Relaxed surfaces of Ru2TcGa (Fm-3m)

Miller indices refer to the conventional cell with roughly a = 6.1 Å. A slab's termination, or an adsorbate's site, needn't be the most stable one. Unless it was free, the lattice is the bulk crystal's, which may come from another functional.

A (110) slab (10 Ga, 20 Ru and 10 Tc atoms), relaxed in r2SCAN:
40
Lattice="7.4183 0 0 -2.503 7.0313 0 0 0 23.0581" pbc="T T F"
Ga 1.469 1.596 6.91
Ga 3.926 5.112 6.91
Ru 6.309 0.796 7.012
Ru 1.348 4.311 7.013
Ru 3.943 2.471 7.34
Ru -1.017 5.986 7.34
Tc -0.989 3.333 7.554
Tc 1.469 6.849 7.554
Tc 7.231 0.144 8.894
Tc 2.27 3.659 8.894
Ru 2.345 0.979 9.343
Ru 4.803 4.495 9.343
Ga 4.87 1.816 9.537
Ru 0.007 2.631 9.505
Ga -0.091 5.332 9.537
Ru 2.465 6.147 9.505
Tc 3.613 0.078 11.506
Ru 6.203 0.865 11.506
Ga 1.265 1.733 11.506
Ru 3.563 2.739 11.506
Tc 6.07 3.593 11.506
Ru 1.242 4.382 11.506
Ga 3.723 5.249 11.506
Ru -1.397 6.254 11.506
Ga 4.87 1.816 13.475
Ru 0.007 2.631 13.506
Ga -0.091 5.332 13.475
Ru 2.465 6.147 13.507
Ru 2.345 0.979 13.669
Ru 4.803 4.495 13.669
Tc 7.231 0.144 14.118
Tc 2.27 3.659 14.118
Tc -0.989 3.333 15.458
Tc 1.469 6.849 15.458
Ru 3.943 2.471 15.672
Ru -1.017 5.986 15.672
Ru 6.309 0.796 15.999
Ru 1.348 4.311 15.999
Ga 1.469 1.596 16.102
Ga 3.926 5.112 16.102

A (331) slab (16 Ga, 32 Ru and 16 Tc atoms), relaxed in r2SCAN with the first 22 atoms held:
64
Lattice="8.6181 0 0 2.1545 9.3555 0 0 0 25.5907" pbc="T T F"
Ru 2.155 5.395 11.053
Ru 6.464 5.395 11.053
Ga 4.309 3.915 11.402
Ga 8.618 3.915 11.402
Ru 2.155 2.436 11.75
Ru 6.464 2.436 11.75
Tc 4.309 0.956 12.098
Tc 8.618 0.956 12.098
Ru 4.309 8.832 12.446
Ru 8.618 8.832 12.446
Ga 2.155 7.353 12.795
Ga 6.464 7.353 12.795
Ru 4.309 5.874 13.144
Ru 8.618 5.874 13.144
Tc 2.155 4.394 13.492
Tc 6.464 4.394 13.492
Ru 4.309 2.914 13.84
Ru 8.618 2.914 13.84
Ga 2.155 1.435 14.189
Ga 6.464 1.435 14.189
Ru 2.155 9.311 14.538
Ru 6.464 9.311 14.538
Ga 8.621 2.753 7.361
Ru 2.163 1.413 7.859
Ru 6.462 1.415 7.857
Tc 2.155 9.26 8.05
Tc 6.472 9.168 8.155
Ga 2.165 6.243 8.422
Ga 6.458 6.224 8.428
Ru 4.313 7.773 8.406
Ru 8.624 7.769 8.405
Ru 4.305 4.74 9.043
Ru 8.623 4.795 9.032
Tc 2.151 3.476 9.106
Tc 6.47 3.474 9.112
Ru 4.31 1.884 9.651
Ru 8.618 1.865 9.768
Ga 2.166 0.434 10.111
Ga 6.451 0.433 10.111
Ru 2.16 8.291 10.364
Ru 6.456 8.262 10.415
Tc 4.295 6.809 10.624
Tc 8.63 6.846 10.632
Tc 4.323 7.897 14.968
Tc 8.607 7.859 14.958
Ru 2.162 6.444 15.176
Ru 6.458 6.414 15.227
Ga 4.297 4.916 15.48
Ga 8.631 4.917 15.48
Ru 6.464 3.485 15.822
Ru 2.153 3.466 15.94
Ru 2.159 0.611 16.548
Tc 4.313 1.874 16.485
Tc 8.612 1.876 16.479
Ru 6.459 0.555 16.558
Ru 4.305 6.932 17.185
Ru 8.612 6.937 17.185
Ga 2.161 8.482 17.164
Ga 6.453 8.463 17.168
Tc 2.146 5.537 17.437
Tc 6.463 5.445 17.54
Ru 4.301 3.937 17.732
Ru 8.62 3.936 17.734
Ga 6.461 2.596 18.229

A (111) slab (8 Ga, 16 Ru and 8 Tc atoms), relaxed in r2SCAN with the first 14 atoms held:
32
Lattice="4.3091 0 0 0 7.4635 0 0 0 28.4173" pbc="T T F"
Ru 0 0 11.587
Ru 2.155 3.732 11.587
Tc 2.155 1.244 12.462
Tc 0 4.976 12.462
Ru 0 2.488 13.336
Ru 2.155 6.22 13.336
Ga 0 0 14.209
Ga 2.155 3.732 14.209
Ru 2.155 1.244 15.082
Ru 0 4.976 15.082
Tc 0 2.488 15.956
Tc 2.155 6.22 15.956
Ru 0 0 16.83
Ru 2.155 3.732 16.83
Ga 0 5.046 7.419
Ru 2.155 6.193 8.325
Ru 0 2.573 8.351
Tc 2.155 3.735 8.783
Tc 0 7.439 8.948
Ru 2.155 1.23 9.821
Ru 0 4.97 9.984
Ga 0 2.462 10.798
Ga 2.155 6.228 10.79
Ga 2.155 1.27 17.619
Ga 0 4.967 17.627
Ru 2.155 6.226 18.433
Ru 0 2.501 18.597
Tc 2.155 3.756 19.469
Tc 0 7.46 19.634
Ru 2.155 1.158 20.066
Ru 0 5.002 20.092
Ga 2.155 6.149 20.999

A (311) slab (12 Ga, 24 Ru and 12 Tc atoms, net moment 1.5 μB), relaxed in r2SCAN:
48
Lattice="4.3091 0 0 0 14.197 0 0 0 25.462" pbc="T T F"
Tc 0 4.101 7.75
Ru 2.155 8.396 7.952
Ru 0 1.508 8.071
Ga 2.155 5.89 8.059
Ga 0 13.147 8.076
Ru 2.155 3.201 8.516
Ru 0 10.676 8.616
Tc 2.155 0.581 8.892
Tc 0 8.016 8.971
Ru 2.155 12.44 9.513
Ru 0 5.473 9.647
Ga 2.155 9.751 9.994
Ga 0 2.737 10.184
Ru 0 0.046 10.508
Ru 2.155 7.092 10.502
Tc 0 11.539 10.643
Tc 2.155 4.527 10.776
Ru 2.155 1.899 11.324
Ru 0 8.974 11.335
Ga 2.155 13.566 11.849
Ga 0 6.482 11.986
Ru 2.155 11.012 12.197
Ru 0 3.957 12.343
Tc 0 1.308 12.731
Tc 2.155 8.406 12.731
Ru 0 12.856 13.119
Ru 2.155 5.801 13.265
Ga 0 10.331 13.476
Ga 2.155 3.247 13.613
Ru 2.155 0.716 14.138
Ru 0 7.839 14.127
Tc 2.155 12.286 14.686
Tc 0 5.274 14.819
Ru 0 2.57 14.954
Ru 2.155 9.721 14.96
Ga 0 14.076 15.278
Ga 2.155 7.062 15.468
Ru 0 11.34 15.815
Ru 2.155 4.373 15.949
Tc 0 8.797 16.491
Tc 2.155 2.035 16.57
Ru 0 6.137 16.846
Ru 2.155 13.611 16.946
Ru 0 1.108 17.391
Ga 0 3.666 17.386
Ga 2.155 10.923 17.403
Ru 2.155 8.417 17.51
Tc 0 12.712 17.712
